Relaxed structures from a DFT study of these cases:
- (3-aminopropyl)triethoxysilane adsorbed on amorphous Si3N4 with 4.3 NH2 and 4.3 NH per nm²
- the reaction APTES → C9H22NO3Si* + H* (by N-H scission, opening one of the surface's Si-N bonds; APTES = (3-aminopropyl)triethoxysilane) on amorphous Si3N4 with 4.3 NH2 and 4.3 NH per nm²
- the reaction APTES → SiC9H23NO3* (in which the surface's N-Si bond parts; APTES = (3-aminopropyl)triethoxysilane) on amorphous Si3N4 with 4.3 NH2 and 4.3 NH per nm²
- the reaction N-H* + APTES → N-Si(OEt)2(C3H8N)* + EtOH (APTES = (3-aminopropyl)triethoxysilane) on amorphous Si3N4 with 4.3 NH2 and 4.3 NH per nm²
- the reaction NH2* + APTES → C9H22NO3Si* + NH3 (APTES = (3-aminopropyl)triethoxysilane) on amorphous Si3N4 with 4.3 NH2 and 4.3 NH per nm²

They can include metastable forms and reference structures, such as a clean host or a free molecule. Learned potentials proposed many of the starting structures, and made any amorphous part.

A slab (C9H51N47O3Si32), relaxed in r2SCAN+rVV10 with the first 39 atoms held:
142
Lattice="10.7284 0 0 0.5929 10.8538 0 0 0 32.5" pbc="T T F"
H 2.188 4.547 6
H 5.754 2.33 6.18
H 10.494 4.26 6.169
H 3.997 7.335 6.398
H 6.981 8.052 6.418
H 3.483 2.948 6.589
H 6.258 10.457 6.727
H 5.228 4.858 6.786
Si 1.007 4.578 6.898
H 1.956 8.568 7.009
H 10.335 1.802 7.178
N 3.734 6.919 7.282
Si 5.192 1.868 7.478
N 3.711 2.662 7.536
N 8.811 6.255 7.483
H 2.967 10.382 7.474
N 5.474 0.144 7.553
H 8.732 0.884 7.606
H 11.187 8.916 7.608
N 0.959 6.191 7.706
Si 7.428 7.49 7.714
N 8.138 0.096 7.828
Si 4.791 5.75 7.882
Si 2.231 7.385 7.867
N 10.335 8.554 8.019
N 1.193 3.546 8.276
Si 10.277 6.88 8.401
N 3.258 10.443 8.433
Si 10.619 2.415 8.501
N 6.178 6.616 8.522
Si 6.696 0.455 8.708
N 6.376 2.136 8.84
Si 2.89 3.427 8.774
Si 9.291 9.658 8.783
Si 8.696 4.95 8.914
N 7.897 8.588 8.904
N 9.094 3.269 8.985
N 3.942 4.813 9.137
N 2.371 7.853 9.543
Si 2.196 0.779 9.608
N 0.479 1.079 9.571
Si 3.5 9.247 9.627
Si 7.549 2.99 9.772
N 9.805 5.958 9.776
N 7.276 4.705 9.925
N 3.055 2.229 10.008
N 5.026 8.68 10.05
Si 6.717 8.969 10.11
Si 6.469 6.225 10.227
N 7.025 10.668 10.292
N 9.592 10.429 10.395
N 3.267 10.518 10.819
Si 3.945 5.056 10.85
Si 10.527 0.099 10.961
Si 1.94 7.041 11.131
N 8.081 2.142 11.197
N 5.049 6.254 11.229
N 7.069 7.638 11.178
Si 7.74 0.398 11.258
N 2.325 5.303 11.308
Si 10.014 5.671 11.431
Si 4.734 7.907 11.637
Si 3.608 2.386 11.662
H 5.574 3.655 11.74
N 4.568 3.753 11.743
N 10.552 4.032 11.714
N 11.09 6.946 11.842
N 0.84 9.523 11.792
Si 9.537 2.66 12.156
N 3.052 7.954 12.15
N 10.531 1.247 12.28
Si 4.155 10.584 12.283
N 4.529 1.123 12.397
Si 1.429 4.198 12.373
N 8.618 5.804 12.394
N 2.184 2.641 12.605
Si 7.893 7.329 12.698
Si 10.542 8.396 12.7
N 5.161 9.233 12.709
H 6.147 9.472 12.67
N 7.272 0.213 12.915
H 8.421 5.05 13.037
Si 2.071 9.21 12.952
N 8.951 8.546 13.083
Si 1.246 1.317 13.299
H 8.195 10.128 13.275
Si 5.916 1.111 13.411
N 2.833 10.702 13.403
N 9.016 3.064 13.776
H 5.48 3.342 13.87
H 6.043 6.383 13.886
H 7.122 3.02 14.038
N 1.259 4.795 14
N 6.738 7.113 13.977
N 6.173 2.636 14.082
H 1.004 5.775 14.054
N 0.944 8.575 14.051
H 9.686 3.703 14.2
H 8.997 2.233 14.362
H 5.5 10.049 14.475
H 2.05 4.621 14.608
H 1.086 7.91 14.792
N 5.345 0.049 14.872
N 0.816 1.66 14.928
H 7.136 7.093 14.904
H 3.912 1.543 15.205
H 0.8 2.644 15.172
H 6.757 10.579 15.386
H 1.407 1.18 15.593
C 4.401 0.763 15.793
H 3.626 0.065 16.104
H 10.8 4.488 16.616
H 1.747 6.348 16.629
H 1.28 10.094 16.579
H 6.163 1.595 16.671
H 4.603 3.419 16.695
C 5.14 1.365 16.983
O 1.917 3.749 17.065
C 0.81 4.581 17.418
C 4.499 2.663 17.482
H 0.11 1.422 17.605
C 1.265 6.016 17.552
C 1.18 10.18 17.663
H 5.198 0.625 17.788
O 2.154 1.14 17.82
H 0.414 6.671 17.751
H 10.902 9.853 17.929
Si 2.708 2.673 17.992
C 0.805 0.75 18.12
H 1.898 9.512 18.142
H 5.078 3.048 18.33
H 0.358 4.231 18.351
H 1.982 6.116 18.369
H 0.639 0.846 19.2
O 2.483 3.181 19.538
H 3.887 1.867 20.336
C 3.004 2.445 20.641
H 2.25 1.725 20.978
H 4.144 4.091 21.426
C 3.365 3.401 21.754
H 2.492 3.985 22.048
H 3.729 2.854 22.626

A slab (C9H51N47O3Si32), relaxed in r2SCAN+rVV10 with the first 39 atoms held:
142
Lattice="10.7284 0 0 0.5929 10.8538 0 0 0 32.5" pbc="T T F"
H 2.188 4.547 6
H 5.754 2.33 6.18
H 10.494 4.26 6.169
H 3.997 7.335 6.398
H 6.981 8.052 6.418
H 3.483 2.948 6.589
H 6.258 10.457 6.727
H 5.228 4.858 6.786
Si 1.007 4.578 6.898
H 1.956 8.568 7.009
H 10.335 1.802 7.178
N 3.734 6.919 7.282
Si 5.192 1.868 7.478
N 3.711 2.662 7.536
N 8.811 6.255 7.483
H 2.967 10.382 7.474
N 5.474 0.144 7.553
H 8.732 0.884 7.606
H 11.187 8.916 7.608
N 0.959 6.191 7.706
Si 7.428 7.49 7.714
N 8.138 0.096 7.828
Si 4.791 5.75 7.882
Si 2.231 7.385 7.867
N 10.335 8.554 8.019
N 1.193 3.546 8.276
Si 10.277 6.88 8.401
N 3.258 10.443 8.433
Si 10.619 2.415 8.501
N 6.178 6.616 8.522
Si 6.696 0.455 8.708
N 6.376 2.136 8.84
Si 2.89 3.427 8.774
Si 9.291 9.658 8.783
Si 8.696 4.95 8.914
N 7.897 8.588 8.904
N 9.094 3.269 8.985
N 3.942 4.813 9.137
N 2.371 7.853 9.543
Si 2.263 0.795 9.617
N 0.542 1.14 9.561
Si 3.485 9.261 9.628
Si 7.496 3.029 9.837
N 9.801 5.962 9.786
N 7.274 4.741 9.893
N 3.077 2.263 10.001
N 4.98 8.627 9.988
Si 6.637 8.922 10.035
Si 6.423 6.201 10.217
N 7.101 10.534 10.343
N 9.644 10.529 10.312
Si 3.916 5.095 10.819
N 3.427 10.558 10.809
Si 10.524 0.27 10.894
Si 1.969 7.068 11.102
N 7.01 7.601 11.111
N 5.007 6.28 11.241
N 2.295 5.344 11.278
Si 10.034 5.746 11.448
N 7.787 2.454 11.456
Si 8.425 10.342 11.509
Si 3.65 2.448 11.627
N 4.633 3.792 11.599
Si 4.727 7.947 11.608
N 0.968 9.682 11.601
N 10.526 4.113 11.825
N 0.387 7.051 11.759
N 3.045 7.992 12.141
N 4.736 1.27 12.249
N 10.475 1.357 12.268
Si 9.428 2.776 12.274
N 8.965 8.863 12.35
Si 4.376 10.705 12.266
Si 1.459 4.259 12.395
Si 10.637 8.575 12.407
Si 6.446 1.774 12.541
H 5.079 4.054 12.469
N 8.722 6.031 12.504
N 2.221 2.696 12.589
Si 7.91 7.517 12.556
N 5.25 9.28 12.597
Si 2.146 9.368 12.832
N 7.375 0.386 12.903
Si 1.26 1.397 13.226
H 8.583 5.339 13.232
N 2.936 10.836 13.314
H 5.85 9.142 13.407
H 7.803 10.652 13.71
N 6.207 2.835 13.864
N 8.993 3.221 13.896
N 0.858 8.812 13.865
N 1.573 4.958 13.975
H 3.855 6.781 14.032
N 7.055 7.691 14.026
H 6.839 3.587 14.092
H 1.135 5.863 14.096
H 5.295 2.918 14.281
H 6.279 7.085 14.299
H 8.485 2.514 14.416
H 9.827 3.446 14.428
H 0.96 8.137 14.609
H 1.305 4.333 14.726
N 0.762 1.815 14.834
H 7.629 7.934 14.826
N 4.3 6.63 14.936
H 10.656 1.323 15.132
H 3.78 1.116 15.282
H 3.846 5.79 15.283
H 9.65 9.926 15.259
H 4.384 8.669 15.367
H 1.486 1.646 15.522
C 3.96 7.762 15.806
H 6.188 1.198 15.886
H 2.873 7.926 15.881
C 4.09 1.394 16.292
C 9.352 9.933 16.312
H 4.11 2.484 16.375
H 8.339 0.067 16.546
H 6.422 6.851 16.541
O 8.351 8.919 16.483
O 5.969 10.243 16.475
C 5.45 0.809 16.596
H 3.346 1.007 16.995
H 10.93 8.645 16.985
H 0.615 10.362 17.002
C 4.5 7.57 17.219
Si 6.921 9.153 17.237
C 10.543 9.644 17.196
C 6.034 7.523 17.311
H 5.779 1.082 17.606
H 4.084 6.638 17.621
H 4.101 8.375 17.846
H 10.263 9.694 18.249
H 6.334 7.072 18.265
O 7.298 9.749 18.723
H 5.437 10.519 19.239
C 6.296 10.011 19.7
H 5.929 9.061 20.109
H 6.63 0.968 20.397
C 6.292 0.012 20.798
H 7.74 10.362 21.25
H 5.55 0.204 21.574

A slab (C9H51N47O3Si32), relaxed in r2SCAN+rVV10 with the first 39 atoms held:
142
Lattice="10.7284 0 0 0.5929 10.8538 0 0 0 32.5" pbc="T T F"
H 2.188 4.547 6
H 5.754 2.33 6.18
H 10.494 4.26 6.169
H 3.997 7.335 6.398
H 6.981 8.052 6.418
H 3.483 2.948 6.589
H 6.258 10.457 6.727
H 5.228 4.858 6.786
Si 1.007 4.578 6.898
H 1.956 8.568 7.009
H 10.335 1.802 7.178
N 3.734 6.919 7.282
Si 5.192 1.868 7.478
N 3.711 2.662 7.536
N 8.811 6.255 7.483
H 2.967 10.382 7.474
N 5.474 0.144 7.553
H 8.732 0.884 7.606
H 11.187 8.916 7.608
N 0.959 6.191 7.706
Si 7.428 7.49 7.714
N 8.138 0.096 7.828
Si 4.791 5.75 7.882
Si 2.231 7.385 7.867
N 10.335 8.554 8.019
N 1.193 3.546 8.276
Si 10.277 6.88 8.401
N 3.258 10.443 8.433
Si 10.619 2.415 8.501
N 6.178 6.616 8.522
Si 6.696 0.455 8.708
N 6.376 2.136 8.84
Si 2.89 3.427 8.774
Si 9.291 9.658 8.783
Si 8.696 4.95 8.914
N 7.897 8.588 8.904
N 9.094 3.269 8.985
N 3.942 4.813 9.137
N 2.371 7.853 9.543
Si 2.263 0.795 9.616
N 0.541 1.141 9.562
Si 3.484 9.26 9.629
Si 7.496 3.029 9.838
N 9.798 5.966 9.788
N 7.277 4.743 9.898
N 3.078 2.261 9.999
N 4.98 8.629 9.99
Si 6.636 8.922 10.034
Si 6.419 6.201 10.218
N 7.102 10.533 10.343
N 9.645 10.531 10.309
Si 3.919 5.09 10.823
N 3.425 10.558 10.808
Si 10.524 0.273 10.895
Si 1.971 7.068 11.1
N 7.002 7.605 11.121
N 5.005 6.28 11.235
N 2.296 5.344 11.274
Si 10.037 5.75 11.449
N 7.79 2.452 11.455
Si 8.428 10.34 11.504
Si 3.653 2.447 11.626
N 4.63 3.79 11.603
Si 4.725 7.942 11.61
N 0.964 9.686 11.602
N 10.524 4.115 11.814
N 0.39 7.051 11.76
N 3.043 8.001 12.13
N 4.74 1.265 12.244
N 10.476 1.358 12.271
Si 9.432 2.775 12.27
N 8.968 8.86 12.345
Si 4.375 10.704 12.264
Si 1.457 4.256 12.383
Si 10.641 8.575 12.412
Si 6.45 1.773 12.538
H 5.088 4.011 12.485
N 8.741 6.046 12.527
N 2.22 2.697 12.584
Si 7.912 7.522 12.557
N 5.237 9.272 12.612
Si 2.145 9.372 12.824
N 7.377 0.379 12.897
Si 1.263 1.399 13.231
H 8.528 5.311 13.193
N 2.937 10.836 13.314
H 5.888 9.17 13.384
H 7.839 10.65 13.712
N 6.208 2.902 13.795
N 9.023 3.244 13.893
N 0.866 8.81 13.867
N 1.565 4.956 13.968
N 7.053 7.691 14.046
H 6.981 3.468 14.113
H 1.072 5.828 14.109
H 6.23 7.11 14.246
H 3.679 5.927 14.281
H 9.858 3.58 14.361
H 3.997 7.495 14.434
H 8.616 2.535 14.493
H 5.521 2.725 14.513
H 0.984 8.124 14.599
H 1.369 4.309 14.723
N 0.786 1.813 14.846
N 4.295 6.582 14.765
H 7.66 7.692 14.857
H 4.647 0.463 15.042
H 10.688 1.317 15.159
H 1.526 1.625 15.514
H 6.374 5.049 15.608
H 5.943 9.832 15.703
H 7.015 0.829 15.829
C 5.619 10.846 15.951
H 4.036 4.331 16.183
C 4.043 6.47 16.202
C 6.171 0.79 16.528
H 10.092 3.457 16.531
H 2.975 6.577 16.45
C 6.056 4.957 16.651
C 4.534 5.133 16.741
H 4.572 7.285 16.71
H 4.792 10.782 16.661
O 5.721 2.12 16.792
O 8.177 2.945 16.977
H 9.061 4.825 16.963
C 9.307 3.785 17.218
H 6.547 5.773 17.197
Si 6.633 3.351 17.363
H 6.534 0.332 17.456
H 4.211 5.032 17.782
C 9.797 3.685 18.647
H 10.704 4.281 18.774
H 10.033 2.648 18.894
O 6.454 3.508 18.985
H 4.867 1.326 19.236
H 9.044 4.047 19.349
H 7.343 1.692 19.471
C 6.617 2.408 19.879
C 5.293 1.729 20.156
H 4.583 2.444 20.575
H 7.045 2.806 20.803
H 5.424 0.913 20.869

A slab (C9H51N47O3Si32), relaxed in r2SCAN+rVV10 with the first 39 atoms held:
142
Lattice="10.7284 0 0 0.5929 10.8538 0 0 0 32.5" pbc="T T F"
H 2.188 4.547 6
H 5.754 2.33 6.18
H 10.494 4.26 6.169
H 3.997 7.335 6.398
H 6.981 8.052 6.418
H 3.483 2.948 6.589
H 6.258 10.457 6.727
H 5.228 4.858 6.786
Si 1.007 4.578 6.898
H 1.956 8.568 7.009
H 10.335 1.802 7.178
N 3.734 6.919 7.282
Si 5.192 1.868 7.478
N 3.711 2.662 7.536
N 8.811 6.255 7.483
H 2.967 10.382 7.474
N 5.474 0.144 7.553
H 8.732 0.884 7.606
H 11.187 8.916 7.608
N 0.959 6.191 7.706
Si 7.428 7.49 7.714
N 8.138 0.096 7.828
Si 4.791 5.75 7.882
Si 2.231 7.385 7.867
N 10.335 8.554 8.019
N 1.193 3.546 8.276
Si 10.277 6.88 8.401
N 3.258 10.443 8.433
Si 10.619 2.415 8.501
N 6.178 6.616 8.522
Si 6.696 0.455 8.708
N 6.376 2.136 8.84
Si 2.89 3.427 8.774
Si 9.291 9.658 8.783
Si 8.696 4.95 8.914
N 7.897 8.588 8.904
N 9.094 3.269 8.985
N 3.942 4.813 9.137
N 2.371 7.853 9.543
Si 2.263 0.795 9.616
N 0.542 1.139 9.562
Si 3.486 9.261 9.629
Si 7.494 3.03 9.838
N 9.801 5.964 9.787
N 7.274 4.741 9.892
N 3.079 2.262 9.998
N 4.981 8.63 9.995
Si 6.64 8.919 10.04
Si 6.427 6.203 10.219
N 7.103 10.532 10.342
N 9.646 10.525 10.312
Si 3.92 5.098 10.818
N 3.423 10.559 10.81
Si 10.526 0.266 10.895
Si 1.965 7.069 11.103
N 7.023 7.598 11.11
N 5.009 6.284 11.242
N 2.297 5.346 11.275
N 7.781 2.456 11.46
Si 10.026 5.745 11.45
Si 8.427 10.337 11.507
Si 3.658 2.451 11.619
N 4.64 3.795 11.596
Si 4.72 7.949 11.613
N 0.967 9.679 11.607
N 10.518 4.109 11.818
N 11.111 7.049 11.765
N 3.042 7.989 12.145
N 4.737 1.27 12.242
N 10.48 1.355 12.268
Si 9.425 2.773 12.274
Si 4.374 10.708 12.267
Si 1.452 4.261 12.384
Si 10.637 8.574 12.42
N 8.965 8.864 12.363
Si 6.448 1.767 12.544
H 5.105 4.036 12.463
N 8.712 6.024 12.505
N 2.228 2.706 12.578
Si 7.911 7.518 12.566
N 5.254 9.285 12.592
Si 2.148 9.366 12.833
N 7.382 0.383 12.899
Si 1.269 1.409 13.214
H 8.584 5.341 13.244
N 2.935 10.839 13.316
H 5.764 9.12 13.455
H 7.81 10.645 13.701
H 4.059 6.13 13.848
N 6.189 2.816 13.872
N 8.987 3.195 13.903
N 0.865 8.813 13.876
N 1.543 4.976 13.956
H 1.111 5.887 14.043
N 7.051 7.672 14.034
H 6.843 3.515 14.186
H 6.335 6.997 14.316
H 8.509 2.448 14.395
H 5.308 2.799 14.357
H 9.833 3.388 14.43
H 0.975 8.135 14.616
H 1.238 4.372 14.71
N 4.543 6.054 14.741
N 0.797 1.885 14.813
H 7.523 8.085 14.827
H 4.428 5.077 14.997
H 0.079 1.287 15.204
H 9.65 10.473 15.304
H 3.869 7.915 15.374
H 1.581 1.871 15.455
H 2.741 6.601 15.744
C 3.806 6.875 15.707
H 6.783 0.507 15.88
H 3.475 0.765 15.924
H 2.213 10.014 15.988
C 8.842 0.014 16.3
H 9.169 1.057 16.351
H 6.446 6.789 16.449
O 4.901 9.818 16.355
C 7.963 10.808 16.627
C 3.446 0.029 16.735
O 7.532 9.441 16.653
C 2.624 10.378 16.93
H 10.011 10.293 17.028
C 4.388 6.743 17.108
C 5.838 7.237 17.238
Si 6.052 9.08 17.249
H 1.385 0.325 17.3
H 4.334 5.688 17.407
H 7.18 0.412 17.604
H 3.822 0.507 17.647
H 2.602 9.567 17.662
H 3.734 7.283 17.802
H 6.273 6.876 18.178
O 6.025 9.691 18.775
H 4.061 9.64 19.438
C 5.068 9.356 19.77
H 5.064 8.27 19.931
H 4.812 0.301 20.896
C 5.415 10.075 21.052
H 6.41 9.787 21.392
H 4.694 9.831 21.834

A slab (C9H51N47O3Si32), relaxed in r2SCAN+rVV10 with the first 39 atoms held:
142
Lattice="10.7284 0 0 0.5929 10.8538 0 0 0 32.5" pbc="T T F"
H 2.188 4.547 6
H 5.754 2.33 6.18
H 10.494 4.26 6.169
H 3.997 7.335 6.398
H 6.981 8.052 6.418
H 3.483 2.948 6.589
H 6.258 10.457 6.727
H 5.228 4.858 6.786
Si 1.007 4.578 6.898
H 1.956 8.568 7.009
H 10.335 1.802 7.178
N 3.734 6.919 7.282
Si 5.192 1.868 7.478
N 3.711 2.662 7.536
N 8.811 6.255 7.483
H 2.967 10.382 7.474
N 5.474 0.144 7.553
H 8.732 0.884 7.606
H 11.187 8.916 7.608
N 0.959 6.191 7.706
Si 7.428 7.49 7.714
N 8.138 0.096 7.828
Si 4.791 5.75 7.882
Si 2.231 7.385 7.867
N 10.335 8.554 8.019
N 1.193 3.546 8.276
Si 10.277 6.88 8.401
N 3.258 10.443 8.433
Si 10.619 2.415 8.501
N 6.178 6.616 8.522
Si 6.696 0.455 8.708
N 6.376 2.136 8.84
Si 2.89 3.427 8.774
Si 9.291 9.658 8.783
Si 8.696 4.95 8.914
N 7.897 8.588 8.904
N 9.094 3.269 8.985
N 3.942 4.813 9.137
N 2.371 7.853 9.543
Si 2.264 0.795 9.617
N 0.542 1.141 9.562
Si 3.484 9.261 9.629
Si 7.494 3.03 9.839
N 9.801 5.963 9.787
N 7.275 4.743 9.893
N 3.079 2.264 10
N 4.978 8.627 9.991
Si 6.635 8.92 10.035
Si 6.423 6.203 10.216
N 7.103 10.532 10.341
N 9.647 10.527 10.309
Si 3.919 5.094 10.821
N 3.423 10.559 10.809
Si 10.525 0.271 10.895
Si 1.97 7.066 11.103
N 7.016 7.601 11.108
N 5.008 6.282 11.237
N 2.297 5.342 11.277
Si 10.034 5.748 11.45
N 7.782 2.46 11.46
Si 8.428 10.336 11.503
Si 3.654 2.446 11.625
N 4.636 3.793 11.609
Si 4.718 7.943 11.613
N 0.965 9.686 11.611
N 10.524 4.116 11.826
N 0.389 7.049 11.761
N 3.04 7.994 12.141
N 4.737 1.264 12.239
N 10.474 1.361 12.268
Si 9.425 2.778 12.272
Si 4.374 10.703 12.266
Si 1.459 4.257 12.388
Si 10.641 8.572 12.414
N 8.971 8.862 12.351
Si 6.445 1.765 12.546
H 5.062 4.064 12.487
N 8.729 6.037 12.515
N 2.223 2.695 12.586
Si 7.914 7.522 12.552
N 5.239 9.276 12.603
Si 2.145 9.366 12.835
N 7.381 0.38 12.891
Si 1.262 1.395 13.223
H 8.571 5.331 13.226
N 2.937 10.834 13.318
H 5.874 9.141 13.386
H 7.851 10.668 13.718
N 6.2 2.781 13.9
N 8.989 3.227 13.893
N 0.862 8.802 13.875
N 1.569 4.934 13.984
N 7.018 7.694 14.002
H 6.821 3.534 14.148
H 1.053 5.792 14.141
H 6.246 7.044 14.173
H 5.284 2.852 14.311
H 8.506 2.515 14.429
H 9.813 3.503 14.415
H 4.076 7.18 14.545
H 0.973 8.099 14.593
H 1.326 4.259 14.701
N 0.769 1.799 14.841
H 3.81 5.609 14.757
N 4.509 6.335 14.911
H 7.549 7.811 14.858
H 10.653 1.31 15.114
H 9.226 9.622 15.146
H 7.047 5.331 15.281
H 1.488 1.562 15.516
C 8.951 9.91 16.163
H 7.919 10.268 16.178
C 4.814 6.487 16.337
C 7.01 5.133 16.356
H 10.591 3.856 16.485
H 7.343 4.094 16.474
H 5.432 7.384 16.456
H 9.605 10.732 16.463
H 4.994 4.375 16.592
H 1.75 5.5 16.648
O 9.847 5.76 16.742
O 8.168 7.728 16.807
C 5.566 5.27 16.871
H 3.914 6.637 16.951
H 10.136 8.341 17.044
C 9.122 8.75 17.117
C 10.59 4.65 17.24
Si 8.316 6.142 17.193
C 1.28 5.085 17.542
H 1.878 4.234 17.878
H 5.564 5.304 17.964
H 10.112 4.25 18.142
H 8.959 9.078 18.15
H 1.294 5.847 18.324
O 8.135 5.857 18.797
H 9.812 6.953 19.366
C 8.942 6.45 19.809
H 7.744 8.231 20
H 9.324 5.644 20.444
C 8.126 7.425 20.629
H 7.274 6.915 21.082
H 8.734 7.861 21.424

A slab (C9H51N47O3Si32), relaxed in r2SCAN+rVV10 with the first 39 atoms held:
142
Lattice="10.7284 0 0 0.5929 10.8538 0 0 0 32.5" pbc="T T F"
H 2.188 4.547 6
H 5.754 2.33 6.18
H 10.494 4.26 6.169
H 3.997 7.335 6.398
H 6.981 8.052 6.418
H 3.483 2.948 6.589
H 6.258 10.457 6.727
H 5.228 4.858 6.786
Si 1.007 4.578 6.898
H 1.956 8.568 7.009
H 10.335 1.802 7.178
N 3.734 6.919 7.282
Si 5.192 1.868 7.478
N 3.711 2.662 7.536
N 8.811 6.255 7.483
H 2.967 10.382 7.474
N 5.474 0.144 7.553
H 8.732 0.884 7.606
H 11.187 8.916 7.608
N 0.959 6.191 7.706
Si 7.428 7.49 7.714
N 8.138 0.096 7.828
Si 4.791 5.75 7.882
Si 2.231 7.385 7.867
N 10.335 8.554 8.019
N 1.193 3.546 8.276
Si 10.277 6.88 8.401
N 3.258 10.443 8.433
Si 10.619 2.415 8.501
N 6.178 6.616 8.522
Si 6.696 0.455 8.708
N 6.376 2.136 8.84
Si 2.89 3.427 8.774
Si 9.291 9.658 8.783
Si 8.696 4.95 8.914
N 7.897 8.588 8.904
N 9.094 3.269 8.985
N 3.942 4.813 9.137
N 2.371 7.853 9.543
Si 2.265 0.795 9.616
N 0.544 1.14 9.56
Si 3.488 9.26 9.631
Si 7.495 3.03 9.836
N 9.797 5.967 9.787
N 7.278 4.743 9.9
N 3.075 2.264 10.002
N 4.981 8.628 10.004
Si 6.638 8.92 10.042
Si 6.421 6.203 10.218
N 7.106 10.533 10.343
N 9.65 10.533 10.308
Si 3.921 5.091 10.821
N 3.427 10.559 10.808
Si 10.532 0.268 10.893
Si 1.971 7.068 11.1
N 7.017 7.598 11.117
N 5.006 6.281 11.233
N 2.297 5.343 11.274
Si 10.032 5.75 11.448
N 7.786 2.454 11.455
Si 8.432 10.344 11.504
Si 3.656 2.45 11.627
N 4.638 3.79 11.597
Si 4.717 7.938 11.627
N 0.97 9.682 11.605
N 10.514 4.108 11.799
N 0.389 7.05 11.757
N 3.039 7.992 12.141
N 4.741 1.267 12.242
N 10.489 1.355 12.267
Si 9.433 2.767 12.26
N 8.974 8.865 12.34
Si 4.378 10.704 12.263
Si 1.444 4.258 12.374
Si 10.644 8.575 12.411
Si 6.451 1.774 12.541
H 5.102 4.009 12.475
N 8.753 6.053 12.544
N 2.226 2.71 12.592
Si 7.917 7.529 12.559
N 5.254 9.279 12.603
Si 2.149 9.366 12.833
N 7.387 0.386 12.901
Si 1.273 1.403 13.23
H 8.501 5.3 13.175
N 2.941 10.835 13.315
H 5.816 9.149 13.439
H 7.829 10.643 13.703
N 6.173 2.877 13.825
N 9.008 3.191 13.891
N 1.49 4.993 13.945
N 0.863 8.807 13.872
H 0.95 5.846 14.028
H 3.71 6.113 14.021
N 7.053 7.703 14.041
H 6.92 3.423 14.23
H 6.204 7.133 14.181
H 8.584 2.424 14.403
H 9.85 3.444 14.399
H 5.452 2.643 14.494
H 4.959 5.263 14.64
N 4.568 6.198 14.562
H 0.984 8.11 14.594
H 1.253 4.359 14.7
N 0.805 1.839 14.845
H 7.644 7.646 14.86
H 5.205 0.149 15.031
H 10.773 1.27 15.201
H 1.585 1.736 15.487
H 3.262 4.092 15.68
H 8.538 5.429 15.671
H 3.943 7.771 15.762
C 4.274 6.734 15.886
H 6.767 9.975 16.101
C 6.011 10.763 16.075
H 2.234 6.199 16.304
H 6.834 1.51 16.366
H 5.217 6.779 16.44
H 5.091 10.382 16.519
O 4.896 2.154 16.678
H 9.019 4.075 16.693
O 6.336 4.375 16.681
C 3.407 4.453 16.706
C 8.629 5.094 16.706
C 3.226 5.974 16.711
C 5.896 1.143 16.803
H 9.347 5.736 17.223
Si 4.982 3.665 17.282
H 2.602 3.982 17.285
C 7.291 5.146 17.406
H 6.941 6.185 17.468
H 3.237 6.366 17.734
H 6.073 0.933 17.863
H 7.374 4.762 18.429
O 5.122 3.57 18.914
H 5.201 5.568 19.483
C 4.751 4.618 19.803
H 3.662 4.749 19.778
H 6.294 4.151 21.224
C 5.21 4.267 21.198
H 4.757 3.328 21.518
H 4.926 5.05 21.903

A slab (H28N46Si31), relaxed in r2SCAN+rVV10 with the first 39 atoms held:
105
Lattice="10.7284 0 0 0.5929 10.8538 0 0 0 32.5" pbc="T T F"
H 2.188 4.547 6
H 5.754 2.33 6.18
H 10.494 4.26 6.169
H 3.997 7.335 6.398
H 6.981 8.052 6.418
H 3.483 2.948 6.589
H 6.258 10.457 6.727
H 5.228 4.858 6.786
Si 1.007 4.578 6.898
H 1.956 8.568 7.009
H 10.335 1.802 7.178
N 3.734 6.919 7.282
Si 5.192 1.868 7.478
N 3.711 2.662 7.536
N 8.811 6.255 7.483
H 2.967 10.382 7.474
N 5.474 0.144 7.553
H 8.732 0.884 7.606
H 11.187 8.916 7.608
N 0.959 6.191 7.706
Si 7.428 7.49 7.714
N 8.138 0.096 7.828
Si 4.791 5.75 7.882
Si 2.231 7.385 7.867
N 10.335 8.554 8.019
N 1.193 3.546 8.276
Si 10.277 6.88 8.401
N 3.258 10.443 8.433
Si 10.619 2.415 8.501
N 6.178 6.616 8.522
Si 6.696 0.455 8.708
N 6.376 2.136 8.84
Si 2.89 3.427 8.774
Si 9.291 9.658 8.783
Si 8.696 4.95 8.914
N 7.897 8.588 8.904
N 9.094 3.269 8.985
N 3.942 4.813 9.137
N 2.371 7.853 9.543
Si 2.26 0.795 9.617
N 0.538 1.134 9.558
Si 3.486 9.26 9.627
Si 7.498 3.028 9.837
N 9.798 5.967 9.785
N 7.273 4.739 9.89
N 3.066 2.266 10.008
N 4.98 8.624 9.998
Si 6.639 8.916 10.04
Si 6.424 6.198 10.215
N 7.101 10.53 10.345
N 9.645 10.518 10.317
Si 3.917 5.095 10.823
N 3.429 10.558 10.805
Si 10.525 0.267 10.897
Si 1.964 7.064 11.101
N 7.038 7.587 11.096
N 5.013 6.282 11.247
N 2.292 5.341 11.269
Si 10.036 5.743 11.443
N 7.791 2.458 11.457
Si 8.424 10.338 11.511
Si 3.646 2.451 11.635
N 4.627 3.793 11.604
Si 4.701 7.942 11.613
N 0.965 9.68 11.611
N 10.527 4.111 11.799
N 11.11 7.051 11.762
N 3.035 7.987 12.145
N 4.741 1.271 12.245
N 10.484 1.357 12.266
Si 9.441 2.777 12.274
Si 4.383 10.704 12.258
Si 1.444 4.258 12.396
Si 10.637 8.575 12.423
N 8.958 8.862 12.377
Si 6.454 1.777 12.537
H 5.1 4.013 12.475
N 8.724 6.018 12.505
Si 7.92 7.504 12.54
N 2.224 2.704 12.617
N 5.269 9.276 12.581
Si 2.147 9.365 12.838
N 7.386 0.391 12.9
Si 1.265 1.388 13.242
H 8.6 5.328 13.238
N 2.953 10.826 13.311
H 5.751 9.111 13.458
H 7.84 10.666 13.716
N 6.21 2.893 13.815
N 9.043 3.23 13.906
N 0.861 8.813 13.875
N 1.386 4.954 13.977
H 1.353 5.963 14.019
N 7.035 7.623 14.034
H 6.986 3.427 14.179
H 6.415 6.849 14.246
H 9.888 3.565 14.367
H 8.693 2.46 14.465
H 5.464 2.73 14.473
H 0.955 8.152 14.632
H 2.044 4.593 14.65
N 0.75 1.735 14.849
H 7.628 7.781 14.839
H 10.696 1.164 15.144
H 1.485 1.63 15.538
